Relaxed structures from a DFT study of Y on In's site at the I1 stacking fault on (0001) in InN (P63mc)

They can include metastable forms and reference structures, such as a clean host or a free molecule. Learned potentials proposed many of the starting structures, and made any amorphous part.

A guest at one site (In107N108Y), relaxed in r2SCAN:
216
Lattice="10.6427 -6.1446 0 0 12.2892 0 -1.7738 1.0241 25.7689" pbc="T T T"
In 3.547 -0.006 0.01
In 1.769 3.075 0.01
In 5.326 3.075 0.01
N 8.868 -3.072 2.164
N 0 0 2.16
N 3.547 -0.007 2.175
N 7.094 0 2.16
N 1.768 3.075 2.175
N 5.326 3.075 2.176
N 8.869 3.073 2.164
N -0.001 6.145 2.164
N 3.547 6.143 2.16
N 7.096 6.145 2.164
N 1.774 9.215 2.164
N 5.321 9.215 2.164
In 3.547 2.048 2.849
In 7.095 -4.097 2.855
In 5.324 -1.027 2.859
In 8.868 -1.024 2.855
In -0.004 2.047 2.859
In 7.098 2.046 2.859
In 1.773 5.124 2.859
In 5.322 5.124 2.859
In 8.87 5.121 2.855
In 0 8.192 2.855
In 3.547 8.191 2.855
In 1.771 11.262 2.859
N 7.095 -4.097 5.024
N 5.322 -1.025 5.027
N 8.869 -1.024 5.024
N -0.001 2.047 5.027
N 3.547 2.048 5.021
N 7.096 2.047 5.027
N 1.774 5.122 5.027
N 5.321 5.122 5.027
N 8.869 5.12 5.024
N 0 8.192 5.024
N 3.547 8.192 5.024
N 1.772 11.264 5.027
In 8.868 -3.072 5.716
In -0.001 -0.001 5.718
In 3.547 0.001 5.713
In 7.096 -0.001 5.718
In 1.774 3.072 5.714
In 5.32 3.072 5.713
In 8.869 3.072 5.716
In -0.001 6.144 5.716
In 3.547 6.145 5.718
In 7.096 6.145 5.717
In 1.774 9.216 5.717
In 5.321 9.216 5.716
N 5.321 -3.073 7.885
N 8.869 -3.072 7.885
N 0 0 7.886
N 3.547 0 7.883
N 7.095 0 7.886
N 1.774 3.072 7.883
N 5.321 3.072 7.883
N 8.869 3.072 7.885
N 0 6.144 7.885
N 3.547 6.144 7.886
N 7.095 6.144 7.885
N 1.774 9.216 7.885
In 7.095 -4.096 8.576
In 1.774 -1.024 8.575
In 5.32 -1.024 8.575
In 8.869 -1.025 8.577
In 0 2.048 8.576
In 3.547 2.048 8.576
In 7.094 2.049 8.575
In 1.773 5.119 8.576
In 5.321 5.12 8.575
In 8.869 5.12 8.577
In 0 8.192 8.576
In 3.548 8.192 8.577
N 7.096 -4.096 10.745
N 1.774 -1.025 10.744
N 5.32 -1.024 10.744
N 8.869 -1.024 10.745
N 0 2.048 10.745
N 3.547 2.048 10.745
N 7.094 2.049 10.744
N 1.774 5.12 10.745
N 5.321 5.12 10.744
N 8.87 5.121 10.745
N 0 8.191 10.745
N 3.548 8.191 10.745
In 5.321 -3.072 11.437
In 8.87 -3.072 11.44
In 0.001 0 11.44
In 3.546 0 11.44
In 7.094 0 11.436
In 1.774 3.072 11.441
In 5.32 3.073 11.44
In 8.869 3.072 11.437
In 0 6.143 11.44
In 3.548 6.143 11.44
In 7.095 6.145 11.436
In 1.774 9.216 11.436
N 5.321 -3.073 13.612
N 8.871 -3.071 13.616
N 0.002 0.001 13.615
N 3.545 0.001 13.615
N 7.094 0 13.61
N 1.774 3.072 13.616
N 5.319 3.073 13.615
N 8.869 3.072 13.612
N -0.001 6.142 13.616
N 3.548 6.142 13.615
N 7.095 6.144 13.61
N 1.773 9.216 13.61
In 8.868 -5.121 14.308
In 7.094 -2.048 14.308
In 1.773 1.026 14.318
In 5.321 1.023 14.308
In 8.867 1.023 14.308
In 0.002 4.094 14.319
In 3.545 4.095 14.318
In 7.095 4.097 14.308
In 1.773 7.169 14.308
In 5.322 7.168 14.308
In 0 10.24 14.308
In 3.547 10.24 14.308
N 7.093 -2.047 16.476
N 1.773 1.028 16.49
N 5.322 1.023 16.475
N 8.866 1.024 16.476
N 0.003 4.094 16.49
N 3.543 4.094 16.49
N 7.096 4.097 16.476
N 1.773 7.17 16.475
N 5.323 7.169 16.476
N 8.867 7.167 16.475
N 0 10.239 16.476
N 3.546 10.239 16.476
In 5.321 -3.073 17.167
In 8.864 -3.075 17.166
In 3.551 -0.003 17.166
In 7.095 0 17.171
In 1.773 3.072 17.2
In 5.325 3.07 17.166
In 8.868 3.072 17.167
In -0.001 6.149 17.166
In 3.547 6.149 17.166
In 7.095 6.144 17.171
In 1.773 9.216 17.171
In -0.004 12.286 17.166
N 5.321 -3.073 19.335
N 8.856 -3.076 19.332
N 3.557 -0.009 19.332
N 7.094 0 19.34
N 5.333 3.068 19.332
N 8.869 3.072 19.335
N 7.096 6.145 19.34
N -0.003 6.157 19.332
N 3.55 6.157 19.332
N 1.773 9.215 19.34
N -0.01 12.28 19.332
N 1.773 3.072 19.385
In 8.869 -5.12 20.034
In 7.089 -2.047 20.032
In 1.773 0.991 20.021
In 5.32 1.024 20.034
In 8.864 1.028 20.032
In -0.029 4.112 20.021
In 3.576 4.112 20.021
In 7.101 4.098 20.032
In 1.773 7.167 20.034
In 5.325 7.173 20.032
In -0.002 10.235 20.032
In 3.549 10.235 20.032
N 8.876 -5.117 22.206
N 7.074 -2.04 22.2
N 1.773 0.944 22.182
N 5.314 1.028 22.206
N 8.851 1.037 22.2
N -0.07 4.136 22.182
N 3.617 4.136 22.182
N 7.115 4.105 22.2
N 1.773 7.16 22.206
N 5.339 7.182 22.2
N -0.003 10.219 22.2
N 3.55 10.219 22.2
In 5.321 -3.073 22.904
In 8.84 -3.062 22.894
In 3.552 -0.031 22.894
In 7.088 0.003 22.896
Y 1.774 3.072 22.865
In 5.35 3.083 22.894
In 8.869 3.072 22.904
In 7.101 6.148 22.896
In -0.024 6.164 22.894
In 3.571 6.164 22.894
In 1.773 9.209 22.896
In -0.005 12.259 22.894
N 5.321 -3.073 25.073
N 8.867 -3.071 25.067
N 3.546 -0.003 25.067
N 7.094 0 25.067
N 1.774 3.072 25.112
N 5.323 3.074 25.067
N 8.869 3.072 25.073
N -0.003 6.145 25.067
N 3.55 6.145 25.067
N 7.096 6.145 25.067
N 1.773 9.216 25.067
N 0 12.287 25.067
In 7.094 -2.047 25.763
In -1.773 1.025 25.758
In 5.32 1.025 25.758
In 8.867 1.024 25.764
In 7.096 4.098 25.764
In 1.773 7.167 25.758
In 5.323 7.168 25.764
In 0.001 10.239 25.763
In 3.546 10.239 25.764

A guest at one site (In107N108Y), relaxed in r2SCAN:
216
Lattice="10.6427 -6.1446 0 0 12.2892 0 -1.7738 1.0241 25.7689" pbc="T T T"
N 5.322 -3.073 2.16
N 8.869 -3.07 2.159
N 0 0 2.204
N 3.549 -0.002 2.16
N 7.095 0 2.165
N 1.773 3.074 2.16
N 5.32 3.072 2.159
N 8.866 3.072 2.159
N 0 6.145 2.159
N 3.547 6.144 2.165
N 7.093 6.142 2.159
N 1.776 9.216 2.16
In 7.096 -4.097 2.85
In 1.778 -1.027 2.871
In 5.322 -1.026 2.856
In 8.87 -1.023 2.856
In 3.546 2.047 2.85
In 7.093 2.048 2.856
In 0 2.053 2.871
In 1.773 5.122 2.856
In 5.32 5.119 2.856
In 8.864 5.118 2.871
In 0 8.194 2.85
In 3.549 8.193 2.856
N 7.096 -4.097 5.021
N 1.779 -1.027 5.037
N 5.322 -1.025 5.025
N 8.869 -1.023 5.025
N 3.547 2.048 5.021
N 7.094 2.048 5.025
N 0 2.054 5.037
N 1.774 5.121 5.025
N 5.32 5.12 5.025
N 8.864 5.117 5.037
N 0 8.193 5.021
N 3.548 8.192 5.025
In 5.322 -3.073 5.716
In 8.866 -3.07 5.72
In 0 0 5.71
In 3.551 0.001 5.72
In 7.095 0 5.716
In 1.776 3.074 5.72
In 5.32 3.071 5.716
In 8.868 3.068 5.72
In 0 6.146 5.716
In 3.547 6.144 5.716
In 7.092 6.146 5.72
In 1.774 9.213 5.72
N 5.321 -3.073 7.885
N 8.867 -3.072 7.888
N 0 0 7.882
N 3.549 0.001 7.888
N 7.095 0 7.885
N 1.775 3.073 7.888
N 5.321 3.072 7.885
N 8.869 3.071 7.888
N 0 6.144 7.885
N 3.547 6.144 7.885
N 7.094 6.145 7.888
N 1.773 9.215 7.888
In 7.094 -4.096 8.579
In 1.773 -1.024 8.575
In 5.322 -1.025 8.578
In 8.869 -1.024 8.578
In 0 2.047 8.575
In 3.548 2.049 8.579
In 7.094 2.048 8.578
In 1.774 5.121 8.578
In 5.321 5.12 8.578
In 8.869 5.121 8.575
In 0 8.192 8.579
In 3.548 8.192 8.578
N 7.095 -4.096 10.747
N 1.773 -1.024 10.744
N 5.321 -1.025 10.746
N 8.869 -1.024 10.746
N 0 2.048 10.744
N 3.548 2.049 10.747
N 7.095 2.048 10.746
N 1.774 5.121 10.746
N 5.321 5.12 10.746
N 8.869 5.12 10.744
N 0 8.192 10.747
N 3.548 8.193 10.746
In 5.321 -3.073 11.441
In 8.869 -3.073 11.44
In 0 0 11.439
In 3.547 0 11.439
In 7.095 -0.001 11.44
In 1.773 3.072 11.44
In 5.322 3.072 11.441
In 8.869 3.073 11.44
In 0 6.144 11.441
In 3.548 6.145 11.44
In 7.096 6.144 11.44
In 1.773 9.217 11.439
N 5.322 -3.073 13.616
N 8.869 -3.073 13.615
N -0.001 0 13.614
N 3.546 0 13.614
N 7.095 -0.001 13.615
N 1.772 3.072 13.615
N 5.322 3.072 13.615
N 8.869 3.073 13.615
N 0 6.143 13.615
N 3.548 6.145 13.615
N 7.096 6.145 13.615
N 1.773 9.217 13.614
In 8.869 -5.121 14.314
In 3.547 -2.049 14.31
In 7.096 -2.049 14.314
In 1.772 1.023 14.313
In 5.321 1.024 14.31
In 8.868 1.024 14.31
In -0.002 4.095 14.314
In 3.547 4.096 14.31
In 7.095 4.097 14.314
In 1.773 7.169 14.31
In 5.322 7.167 14.314
In 0 10.242 14.313
N 8.868 -5.121 16.483
N 3.547 -2.049 16.478
N 7.097 -2.05 16.483
N 1.771 1.022 16.482
N 5.321 1.024 16.478
N 8.868 1.024 16.477
N -0.003 4.095 16.483
N 3.547 4.096 16.477
N 7.094 4.099 16.483
N 1.773 7.168 16.478
N 5.323 7.167 16.483
N 0 10.243 16.482
In 5.32 -3.072 17.169
In 8.868 -3.075 17.18
In -0.003 0.001 17.179
In 3.547 -0.001 17.169
In 7.095 0 17.169
In 1.774 3.072 17.169
In 5.32 3.072 17.169
In 8.869 3.072 17.169
In -0.001 6.145 17.169
In 3.547 6.143 17.169
In 7.097 6.146 17.179
In 1.774 9.217 17.169
N 5.319 -3.072 19.336
N 3.548 -0.002 19.337
N 7.095 0.002 19.337
N 1.775 3.073 19.336
N 5.319 3.072 19.337
N 8.869 3.07 19.336
N -0.001 6.146 19.337
N 3.546 6.143 19.337
N 1.775 9.216 19.337
N 8.868 -3.077 19.351
N -0.004 0.002 19.351
N 7.098 6.146 19.351
In 3.547 -2.048 20.032
In 7.091 -2.046 20.027
In 1.777 1.026 20.027
In 5.321 1.024 20.029
In 8.868 1.024 20.032
In 0.003 4.099 20.027
In 3.547 4.096 20.032
In 7.094 4.091 20.027
In 1.773 7.168 20.029
In 5.317 7.17 20.027
In 0 10.236 20.027
In 8.868 -5.121 20.061
N 8.868 -5.121 22.246
N 3.548 -2.049 22.201
N 7.085 -2.04 22.193
N 1.785 1.028 22.193
N 5.321 1.024 22.196
N 8.868 1.025 22.201
N 0.009 4.105 22.193
N 3.546 4.095 22.201
N 7.092 4.084 22.193
N 1.773 7.168 22.196
N 5.309 7.172 22.193
N 0.002 10.228 22.193
In 5.322 -3.073 22.895
In 8.868 -3.04 22.882
In 0.028 -0.017 22.882
In 3.553 -0.002 22.893
In 7.093 0.006 22.893
In 1.772 3.072 22.895
In 5.316 3.068 22.893
In 8.868 3.073 22.895
In 3.541 6.143 22.893
In 7.066 6.128 22.882
In 0.001 6.15 22.893
In 1.778 9.212 22.893
N 8.869 -2.992 25.043
N 0.069 -0.04 25.043
N 7.025 6.104 25.043
N 5.328 -3.077 25.067
N 3.568 -0.009 25.061
N 7.092 0.022 25.061
N 1.766 3.068 25.067
N 5.303 3.059 25.061
N 8.869 3.08 25.067
N 3.527 6.136 25.061
N 0.003 6.166 25.061
N 1.791 9.203 25.061
Y 8.868 -5.121 25.726
In 3.553 -2.052 25.758
In 7.09 -2.018 25.755
In 1.802 1.013 25.755
In 5.321 1.024 25.765
In 8.869 1.031 25.758
In 0.004 4.126 25.755
In 3.541 4.092 25.758
In 7.071 4.077 25.755
In 1.773 7.168 25.765
In 5.292 7.157 25.755
In 0.024 10.221 25.755
